Relaxed structures: Cmcm CsCuO(100) on P4/nmm BaHCl(001)

2 cells of CsCuO(100) on 5 of BaHCl(001), with [010] along [120]; the film is strained by −0.6% and −4.4% in the plane and +2.1% along its normal. The learned potential PET-MAD placed the film on the substrate, for up to three pairs of terminations. DFT then relaxed up to 6 Å on each side of the interface, with the rest of the substrate held and the rest of the film rigid, and the same atoms of each slab alone.

The interface (30 Ba, 30 Cl, 32 Cs, 32 Cu, 30 H and 32 O atoms), relaxed in r2SCAN+rVV10:
186
Lattice="4.369 8.7381 0 -8.7381 4.369 0 0 0 57.6" pbc="T T F"
Cl -6.553 4.371 6.95
Cl -2.184 4.371 6.95
Cl 2.185 4.371 6.95
Cl -2.184 8.74 6.95
Cl 2.185 8.74 6.95
Ba -4.367 2.184 7.987
Ba 0.002 2.184 7.987
Ba -4.367 6.553 7.987
Ba 0.003 6.553 7.987
Ba -4.367 10.922 7.987
H -2.189 2.182 9.482
H -4.37 4.366 9.482
H -0.001 4.366 9.482
H -6.558 6.551 9.482
H -2.189 6.552 9.482
H 2.18 6.552 9.482
H -4.37 8.735 9.482
H -0.001 8.735 9.482
H 4.368 8.735 9.482
H -2.189 10.921 9.482
Ba -6.557 4.371 10.969
Ba -2.188 4.371 10.969
Ba 2.181 4.371 10.969
Ba -2.188 8.74 10.969
Ba 2.181 8.74 10.969
Cl -4.369 2.184 11.961
Cl 0 2.185 11.961
Cl -4.369 6.554 11.961
Cl 0 6.554 11.961
Cl -4.369 10.923 11.961
Cl -6.554 4.369 14.164
Cl -2.184 4.369 14.164
Cl 2.184 4.369 14.164
Cl -2.185 8.738 14.164
Cl 2.184 8.738 14.164
Ba -4.369 2.184 15.159
Ba 0 2.185 15.159
Ba -4.369 6.554 15.159
Ba 0 6.554 15.159
Ba -4.369 10.923 15.159
H 0 0 16.657
H -2.184 2.184 16.657
H -4.369 4.369 16.657
H 0 4.369 16.657
H -6.554 6.554 16.657
H -2.184 6.554 16.657
H 2.184 6.554 16.657
H -4.369 8.738 16.657
H 0 8.738 16.657
H -2.185 10.923 16.657
Ba -6.554 4.369 18.154
Ba -2.184 4.369 18.154
Ba 2.184 4.369 18.154
Ba -2.185 8.738 18.154
Ba 2.184 8.738 18.154
Cl -4.369 2.184 19.149
Cl 0 2.185 19.149
Cl -4.369 6.554 19.149
Cl 0 6.554 19.149
Cl -4.369 10.923 19.149
Cl -6.554 4.369 21.352
Cl -2.184 4.369 21.352
Cl 2.184 4.369 21.352
Cl -2.185 8.738 21.352
Cl 2.184 8.738 21.352
Ba -4.38 2.248 22.32
Ba 0.01 6.49 22.32
Ba -4.37 10.923 22.308
Ba 0.038 2.186 22.4
Ba -4.409 6.552 22.401
H 0 8.738 23.667
H -2.207 2.236 23.77
H -2.163 6.501 23.77
H 2.203 6.457 23.831
H -4.445 8.792 23.817
H -2.204 11.019 23.829
H -4.295 13.053 23.818
H -4.359 4.38 23.922
H -0.011 4.357 23.923
H -6.555 6.554 23.955
Ba 2.187 8.709 25.04
Ba -2.189 8.767 25.037
Ba -2.186 4.369 25.398
Ba 2.104 4.321 25.583
Ba -6.476 4.418 25.582
Cl -0.177 2.016 26.179
Cl -4.196 6.722 26.177
Cl -0.03 6.719 26.157
Cl 0.027 10.757 26.157
Cl -4.369 10.92 26.528
O 1.726 3.963 28.405
O -6.107 4.773 28.4
Cu -6.559 6.552 28.483
Cu 0.072 3.367 28.944
Cu -4.452 5.368 28.94
Cs -4.075 8.7 29.178
Cs 4.065 8.772 29.178
Cu -2.191 4.365 29.399
O -2.836 6.045 29.45
Cs 0.242 6.631 29.362
Cs -0.27 10.851 29.359
O -1.543 2.687 29.457
Cs 1.795 4.235 32.185
Cs -6.219 4.499 32.204
O 3.887 8.307 32.236
O -3.947 9.167 32.234
Cu -4.4 10.921 32.229
Cs -1.854 2.304 32.313
Cs -2.571 6.429 32.311
O 0.503 7.006 32.329
Cu 2.187 7.672 32.279
Cu -0.031 8.739 32.333
Cu -2.247 9.805 32.276
O -0.564 10.472 32.326
O -1.732 2.619 35.318
Cu -0.032 3.273 35.316
O 1.667 3.932 35.314
Cu -2.215 4.368 35.316
O -6.101 4.803 35.318
Cu -4.402 5.457 35.316
O -2.702 6.117 35.314
Cu -6.584 6.553 35.316
Cs 0.319 6.673 35.315
Cs 3.983 8.615 35.316
Cs -4.05 8.857 35.315
Cs -0.386 10.799 35.316
Cs -1.865 2.304 38.38
Cs 1.799 4.246 38.381
Cs -6.234 4.488 38.38
Cs -2.57 6.43 38.381
O 0.452 6.988 38.383
Cu 2.152 7.642 38.381
O 3.851 8.301 38.379
Cu -0.03 8.737 38.38
O -3.917 9.172 38.383
Cu -2.217 9.826 38.381
O -0.518 10.486 38.379
Cu -4.399 10.922 38.38
O -1.732 2.619 41.448
Cu -0.032 3.273 41.446
O 1.667 3.932 41.444
Cu -2.215 4.368 41.445
O -6.101 4.803 41.448
Cu -4.402 5.457 41.446
O -2.702 6.117 41.444
Cu -6.584 6.553 41.445
Cs 0.319 6.673 41.445
Cs 3.983 8.615 41.446
Cs -4.05 8.857 41.445
Cs -0.386 10.799 41.446
Cs -1.865 2.304 44.51
Cs 1.799 4.246 44.511
Cs -6.234 4.488 44.51
Cs -2.57 6.43 44.511
O 0.452 6.988 44.513
Cu 2.152 7.642 44.51
O 3.851 8.301 44.508
Cu -0.03 8.737 44.51
O -3.917 9.172 44.513
Cu -2.217 9.826 44.51
O -0.518 10.486 44.508
Cu -4.399 10.922 44.51
Cs 0.307 6.681 47.533
Cs 3.99 8.619 47.531
Cs -4.062 8.865 47.533
Cs -0.379 10.804 47.531
O -1.725 2.622 47.649
Cu -0.032 3.278 47.641
O 1.66 3.935 47.649
Cu -2.218 4.37 47.638
O -6.094 4.807 47.649
Cu -4.402 5.463 47.641
O -2.709 6.119 47.649
Cu -6.587 6.555 47.638
O 0.46 6.982 50.527
Cu 2.156 7.645 50.543
O 3.852 8.308 50.523
Cu -0.029 8.738 50.541
O -3.909 9.166 50.527
Cu -2.213 9.829 50.543
O -0.517 10.492 50.523
Cu -4.397 10.922 50.541
Cs -1.935 2.208 50.625
Cs -6.304 4.393 50.625
Cs 1.86 4.354 50.627
Cs -2.509 6.538 50.627

The strained slab of Cmcm CsCuO(100) alone (32 Cs, 32 Cu and 32 O atoms), relaxed in r2SCAN+rVV10:
96
Lattice="4.369 8.7381 0 -8.7381 4.369 0 0 0 34.56" pbc="T T F"
Cs 0.235 6.578 6.58
Cs 4.044 8.741 6.572
Cs -4.134 8.762 6.576
Cs -0.326 10.925 6.576
O -1.744 2.631 6.692
Cu -0.048 3.291 6.68
O 1.648 3.953 6.695
Cu -2.232 4.384 6.678
O -6.112 4.815 6.693
Cu -4.417 5.476 6.679
O -2.721 6.137 6.693
Cu -6.601 6.569 6.68
O 0.438 7.012 9.567
Cu 2.129 7.663 9.564
O 3.82 8.313 9.557
Cu -0.056 8.754 9.568
O -3.93 9.196 9.563
Cu -2.24 9.847 9.565
O -0.549 10.498 9.561
Cu -4.425 10.939 9.564
Cs -1.899 2.335 9.655
Cs 1.794 4.25 9.657
Cs -6.27 4.52 9.656
Cs -2.577 6.434 9.656
O -1.737 2.618 12.689
Cu -0.037 3.273 12.687
O 1.663 3.932 12.684
Cu -2.219 4.368 12.686
O -6.106 4.803 12.689
Cu -4.406 5.457 12.687
O -2.707 6.116 12.684
Cu -6.588 6.553 12.686
Cs 0.315 6.672 12.686
Cs 3.979 8.615 12.687
Cs -4.054 8.857 12.686
Cs -0.39 10.799 12.687
O 3.847 8.301 15.749
O -0.522 10.485 15.749
Cs -1.869 2.303 15.751
Cs 1.794 4.246 15.752
Cs -6.239 4.488 15.751
Cs -2.575 6.43 15.752
O 0.448 6.987 15.754
Cu 2.148 7.641 15.751
Cu -0.035 8.737 15.751
O -3.921 9.172 15.754
Cu -2.221 9.826 15.751
Cu -4.404 10.922 15.751
O -1.737 2.618 18.819
Cu -0.037 3.273 18.816
O 1.663 3.932 18.814
Cu -2.219 4.368 18.816
O -6.106 4.803 18.819
Cu -4.406 5.457 18.816
O -2.707 6.116 18.814
Cu -6.588 6.553 18.816
Cs 0.315 6.672 18.815
Cs 3.979 8.615 18.817
Cs -4.054 8.857 18.815
Cs -0.39 10.799 18.817
Cs -1.869 2.303 21.88
Cs 1.794 4.246 21.881
Cs -6.239 4.488 21.88
Cs -2.575 6.43 21.881
O 0.448 6.987 21.884
Cu 2.148 7.641 21.881
O 3.847 8.301 21.879
Cu -0.035 8.737 21.881
O -3.921 9.172 21.884
Cu -2.221 9.826 21.881
O -0.522 10.485 21.879
Cu -4.404 10.922 21.881
Cs 0.303 6.681 24.904
Cs 3.986 8.619 24.902
Cs -4.066 8.865 24.904
Cs -0.383 10.804 24.902
O -1.73 2.622 25.019
Cu -0.037 3.278 25.011
O 1.656 3.934 25.02
Cu -2.222 4.37 25.009
O -6.099 4.807 25.019
Cu -4.406 5.462 25.011
O -2.713 6.119 25.02
Cu -6.591 6.555 25.009
O 0.456 6.982 27.898
Cu 2.152 7.645 27.914
O 3.848 8.308 27.893
Cu -0.033 8.738 27.912
O -3.913 9.166 27.898
Cu -2.217 9.829 27.914
O -0.521 10.492 27.893
Cu -4.402 10.922 27.912
Cs -1.939 2.208 27.995
Cs -6.308 4.393 27.995
Cs 1.856 4.354 27.998
Cs -2.513 6.538 27.998
